Relaxed point defects in TaSbO4 (Cc)

Each is one defect in a periodic cell, named by the atoms that it adds and removes. Nearby atoms may have rearranged, and its site needn't be the most stable one. Unless it was free, the lattice is the bulk crystal's, which may come from another functional.

N in place of one O atom (NO47Sb12Ta12, charge -1), loosely relaxed in r2SCAN:
72
Lattice="4.9356 -7.3903 5.5809 4.9356 7.3903 5.5809 -2.3271 0 10.8693" pbc="T T T"
Ta 2.369 -1.265 2.843
Ta 2.41 3.642 2.847
O 1.631 -0.096 4.146
O 2.837 -2.618 4.183
O 2.881 2.305 4.209
Ta 1.895 -3.708 5.596
Ta 1.82 1.293 5.577
O 3.734 0.41 5.841
O 3.734 5.343 5.839
N 3.698 -4.5 5.876
O 2.22 -2.259 6.889
O 1.03 0.137 6.863
O 2.32 2.632 6.908
Sb 4.479 -5.925 7.055
Sb 4.512 -0.999 7.054
Sb 4.487 3.925 7.06
O 5.576 -4.539 8.136
O 5.563 0.399 8.072
O 5.557 5.331 8.095
Ta 1.222 -1.265 8.281
Ta 7.311 1.202 8.433
O 3.136 -5.373 8.589
O 3.148 -0.417 8.553
O 3.157 4.504 8.553
O 1.67 -2.602 9.625
O 0.452 -0.087 9.561
O 1.717 2.301 9.634
Sb 3.973 -3.955 9.743
O 6.565 -2.564 9.721
O 6.487 2.385 9.679
O 7.764 -0.126 9.797
Sb 3.925 0.987 9.78
Sb 3.962 5.894 9.784
O 5.008 -5.332 10.783
O 4.982 -0.424 10.795
O 4.928 4.492 10.842
Ta 0.626 1.288 10.991
Ta 6.741 -1.188 11.148
O 2.583 -4.488 11.262
O 2.573 0.404 11.271
O 2.555 5.351 11.27
O -0.112 0.071 12.27
O 5.986 -2.374 12.435
O 1.109 -2.316 12.358
O 1.091 2.589 12.362
Sb 3.429 3.947 12.43
Sb 3.339 -5.9 12.486
Sb 3.337 -0.999 12.496
O 7.187 0.149 12.511
O 5.931 2.566 12.45
O 4.473 -4.56 13.443
O 4.39 0.407 13.52
O 4.396 5.353 13.51
Ta 6.15 -3.751 13.869
Ta 6.148 1.187 13.877
O 1.979 -5.341 13.969
O 1.979 -0.415 13.99
O 1.984 4.509 13.982
O 5.405 -2.574 15.149
O 6.578 -0.146 15.23
Sb 2.771 0.983 15.209
O 5.385 2.374 15.156
Sb 2.77 5.902 15.189
Sb 2.663 -3.92 15.285
O 3.855 -5.339 16.197
O 3.803 -0.44 16.23
O 3.835 4.524 16.221
Ta 5.572 -1.199 16.591
Ta 5.589 3.752 16.584
O 4.783 -2.4 17.855
O 6.001 0.118 17.95
O 4.816 2.552 17.851

N in place of one O atom (NO47Sb12Ta12, charge +1), loosely relaxed in r2SCAN:
72
Lattice="4.9356 -7.3903 5.5809 4.9356 7.3903 5.5809 -2.3271 0 10.8693" pbc="T T T"
Ta 2.348 -1.261 2.844
O 1.596 -0.076 4.127
O 2.705 -2.588 4.206
O 2.794 2.335 4.155
N 3.511 -4.773 5.506
Ta 1.836 1.281 5.525
Ta 1.783 -3.483 5.707
O 3.739 0.465 5.848
O 3.689 5.293 5.857
O 1.022 0.108 6.824
O 2.284 2.609 6.904
Sb 4.304 -6.095 7.028
O 2.352 -2.276 7.019
Sb 4.557 3.919 7.04
Sb 4.56 -0.852 7.155
O 5.45 -4.502 7.989
O 5.535 5.38 8.041
O 5.668 0.545 8.139
Ta 1.161 -1.192 8.33
Ta 1.289 3.596 8.264
Ta 7.195 -3.735 8.391
O 3.095 -5.381 8.546
O 3.129 -0.273 8.591
O 3.152 4.49 8.56
O 0.421 -0.018 9.571
Sb 3.942 -3.928 9.682
O 1.597 -2.561 9.663
O 6.447 -2.585 9.722
O 7.872 -0.316 9.745
O 1.779 2.289 9.66
Sb 3.899 5.911 9.755
Sb 3.832 1.09 9.89
O 7.347 2.202 10.227
O 4.979 4.508 10.735
O 5.004 -5.297 10.752
O 4.968 -0.402 10.806
Ta 0.654 -3.635 11.039
Ta 0.592 1.33 11.044
Ta 6.674 -1.205 11.141
O 2.596 -4.466 11.247
O 2.526 5.329 11.25
O 2.525 0.412 11.315
Sb 3.495 -5.932 12.331
O -0.147 0.133 12.289
O 1.13 -2.256 12.361
O 1.096 2.672 12.358
O 5.994 -2.348 12.477
Sb 3.276 -1.031 12.513
O 7.209 0.21 12.457
O 5.913 2.624 12.487
Sb 3.254 3.959 12.546
O 4.498 -4.593 13.451
O 4.347 0.425 13.514
O 4.403 5.376 13.479
O 2.154 -5.509 13.906
Ta 6.081 1.215 13.865
O 1.958 -0.426 14.012
O 1.917 4.556 14
Sb 2.77 -4.011 15.084
O 5.324 -2.647 15.142
O 6.564 -0.201 15.156
Sb 2.773 0.996 15.183
O 5.383 2.322 15.24
Sb 2.667 5.937 15.263
O 3.856 -5.247 16.204
O 3.812 -0.395 16.221
O 3.792 4.453 16.284
Ta 5.535 -1.274 16.476
O 4.763 -2.349 17.86
O 6.021 0.1 17.897
O 4.891 2.649 18.07
Ta 5.193 1.081 19.236

N in place of one O atom (NO47Sb12Ta12, charge +3, atomic moments summing to 1.5 μB), loosely relaxed in r2SCAN:
72
Lattice="4.9356 -7.3903 5.5809 4.9356 7.3903 5.5809 -2.3271 0 10.8693" pbc="T T T"
O 1.535 -0.049 4.017
O 2.831 -2.441 4.223
O 2.829 2.32 4.255
Ta 1.828 1.153 5.521
O 3.652 -4.432 5.847
O 3.747 0.422 5.791
O 3.72 5.445 5.889
O 1.166 -0.214 6.706
Sb 4.657 -1.011 6.901
Sb 4.538 -5.836 6.963
O 2.113 2.498 6.95
Sb 4.632 3.969 6.964
N 1.773 -3.171 7.354
O 5.546 -4.517 8.138
O 5.591 0.307 8.064
O 5.58 5.324 8.123
Ta 1.343 3.693 8.212
Ta 1.144 -1.149 8.417
Ta 7.297 -3.722 8.537
O 3.118 -0.552 8.482
O 3.164 -5.414 8.598
O 3.171 4.474 8.552
O 0.358 0.077 9.502
Sb 3.969 0.893 9.606
O 6.45 2.267 9.664
O 1.666 2.424 9.681
Sb 4.095 5.835 9.739
Sb 3.993 -4.011 9.797
O 6.506 -2.554 9.786
O 1.592 -2.501 9.754
O 7.785 -0.146 9.759
Ta 6.879 3.687 10.745
O 4.945 -0.429 10.783
O 5.077 4.473 10.819
O 4.965 -5.424 10.859
Ta 0.741 1.432 11.023
Ta 6.772 -1.123 11.145
O 2.544 0.443 11.203
O 2.547 -4.54 11.286
O 2.515 5.249 11.276
O -0.204 0.122 12.153
O 1.068 -2.375 12.427
Sb 3.449 -0.896 12.418
O 7.04 0.39 12.381
O 1.125 2.646 12.441
Sb 3.413 -5.936 12.455
O 5.997 -2.251 12.501
Sb 3.302 3.964 12.59
O 6.09 3.113 12.811
O 4.394 -4.498 13.522
Ta 0.107 -1.118 13.547
O 4.435 0.52 13.481
O 4.323 5.42 13.6
O 1.959 -0.312 13.917
O 1.99 -5.382 13.952
Ta 6.247 1.086 14.026
O 1.923 4.569 14.039
Sb 3.029 -3.902 15.008
O 5.22 -2.649 15.148
O 6.604 -0.27 15.2
Sb 2.811 1.013 15.183
O 5.402 2.354 15.191
Sb 2.781 5.982 15.231
O 3.798 -0.469 16.227
O 3.852 -5.209 16.275
O 3.783 4.522 16.291
Ta 5.58 -1.389 16.569
Ta 5.594 3.714 16.607
O 4.702 -2.382 17.908
O 6.006 0.096 17.854
O 4.713 2.564 17.897
Ta 5.107 1.11 19.168

N in place of one O atom (NO47Sb12Ta12, atomic moments summing to 0.7 μB), loosely relaxed in r2SCAN:
72
Lattice="4.9356 -7.3903 5.5809 4.9356 7.3903 5.5809 -2.3271 0 10.8693" pbc="T T T"
Ta 2.378 -1.272 2.85
O 1.617 -0.093 4.136
O 2.839 -2.616 4.195
O 2.859 2.31 4.207
Ta 1.814 1.279 5.577
N 3.688 -4.549 5.844
O 3.733 0.42 5.836
O 3.738 5.346 5.834
O 1.039 0.093 6.849
O 2.267 -2.314 6.9
O 2.283 2.612 6.921
Sb 4.528 -0.983 7.045
Sb 4.537 -5.964 7.107
Sb 4.507 3.936 7.056
O 5.562 -4.525 8.104
O 5.567 0.415 8.081
O 5.555 5.335 8.095
Ta 1.235 -1.275 8.293
Ta 7.342 -3.74 8.437
Ta 7.329 1.181 8.427
O 3.154 -0.421 8.549
O 3.143 4.516 8.545
O 3.151 -5.373 8.585
O 1.684 -2.617 9.629
O 0.456 -0.104 9.564
O 1.687 2.314 9.642
O 6.562 -2.56 9.719
O 6.559 2.368 9.73
Sb 3.95 -3.943 9.763
O 7.777 -0.134 9.793
Sb 3.938 0.98 9.778
Sb 3.904 5.938 9.755
O 4.989 -5.34 10.8
O 4.988 -0.419 10.793
O 4.914 4.531 10.808
Ta 0.644 1.279 11
Ta 6.699 3.752 11.146
Ta 6.746 -1.185 11.152
O 2.579 -4.499 11.272
O 2.572 0.405 11.267
O 2.549 5.365 11.267
O -0.129 0.072 12.273
O 5.975 -2.372 12.431
O 1.109 -2.315 12.357
O 1.085 2.587 12.368
O 5.932 2.573 12.434
Sb 3.371 -5.91 12.475
Sb 3.346 -0.996 12.497
O 7.198 0.15 12.507
Sb 3.377 3.955 12.455
O 4.433 -4.539 13.483
O 4.397 0.411 13.518
O 4.405 5.338 13.512
Ta 6.158 -3.742 13.865
Ta 6.154 1.192 13.871
O 1.996 -5.347 13.979
O 1.981 -0.411 13.986
O 1.983 4.511 13.98
O 5.384 -2.566 15.145
Sb 2.745 -3.944 15.219
O 6.595 -0.155 15.215
Sb 2.766 0.996 15.201
O 5.395 2.367 15.158
Sb 2.787 5.906 15.198
O 3.839 -5.352 16.222
O 3.801 -0.42 16.234
O 3.831 4.516 16.226
Ta 5.562 -1.199 16.582
Ta 5.587 3.744 16.593
O 4.79 -2.39 17.855
O 6.007 0.13 17.942
O 4.811 2.559 17.87

N in place of one O atom (NO47Sb12Ta12, charge +2, atomic moments summing to 0.7 μB), loosely relaxed in r2SCAN:
72
Lattice="4.9356 -7.3903 5.5809 4.9356 7.3903 5.5809 -2.3271 0 10.8693" pbc="T T T"
O 1.521 -0.036 4.025
O 2.816 -2.403 4.284
O 2.825 2.319 4.254
Ta 1.825 1.156 5.54
O 3.696 -4.438 5.805
O 3.753 0.431 5.797
O 3.728 5.43 5.879
O 1.191 -0.217 6.726
Sb 4.664 -1.024 6.881
Sb 4.55 -5.834 6.961
O 2.106 2.502 6.954
Sb 4.633 3.973 6.968
N 1.729 -3.076 7.214
O 5.547 -4.505 8.13
O 5.584 0.296 8.062
O 5.573 5.331 8.124
Ta 1.316 3.704 8.221
Ta 1.206 -1.254 8.397
Ta 7.324 -3.731 8.505
O 3.153 -0.602 8.477
O 3.146 4.498 8.53
O 3.166 -5.38 8.589
O 0.39 -0.007 9.506
Sb 3.999 0.875 9.589
O 6.42 2.2 9.742
O 1.642 2.416 9.671
Sb 4.077 5.861 9.702
Sb 4.004 -4.011 9.807
O 6.524 -2.56 9.767
O 1.627 -2.501 9.836
O 7.794 -0.16 9.759
O 4.955 -0.433 10.781
Ta 6.851 3.709 10.825
O 5.006 4.458 10.757
O 4.955 -5.436 10.869
Ta 0.734 1.367 10.983
Ta 6.794 -1.144 11.139
O 2.557 0.436 11.196
O 2.545 -4.559 11.3
O 2.526 5.306 11.272
O -0.197 0.091 12.165
Sb 3.466 -0.879 12.42
O 7.048 0.35 12.401
O 1.082 2.601 12.417
Sb 3.397 -5.939 12.487
O 1.069 -2.407 12.495
O 5.969 -2.276 12.47
Sb 3.343 3.969 12.523
O 6.115 3.07 12.738
O 4.373 -4.487 13.538
O 4.426 0.567 13.456
Ta 0.116 -1.129 13.586
O 4.325 5.387 13.6
O 1.962 -0.297 13.924
O 1.974 -5.36 13.972
Ta 6.232 1.171 13.989
O 1.946 4.536 14.016
Sb 2.987 -3.907 15.054
O 5.259 -2.603 15.148
O 6.575 -0.185 15.196
Sb 2.8 1.041 15.181
O 5.368 2.363 15.229
Sb 2.814 5.953 15.196
O 3.799 -0.44 16.218
O 3.84 -5.258 16.256
O 3.794 4.527 16.306
Ta 5.595 -1.323 16.572
Ta 5.607 3.712 16.636
O 4.724 -2.365 17.895
O 5.993 0.131 17.879
O 4.687 2.584 17.937
Ta 5.071 1.146 19.225
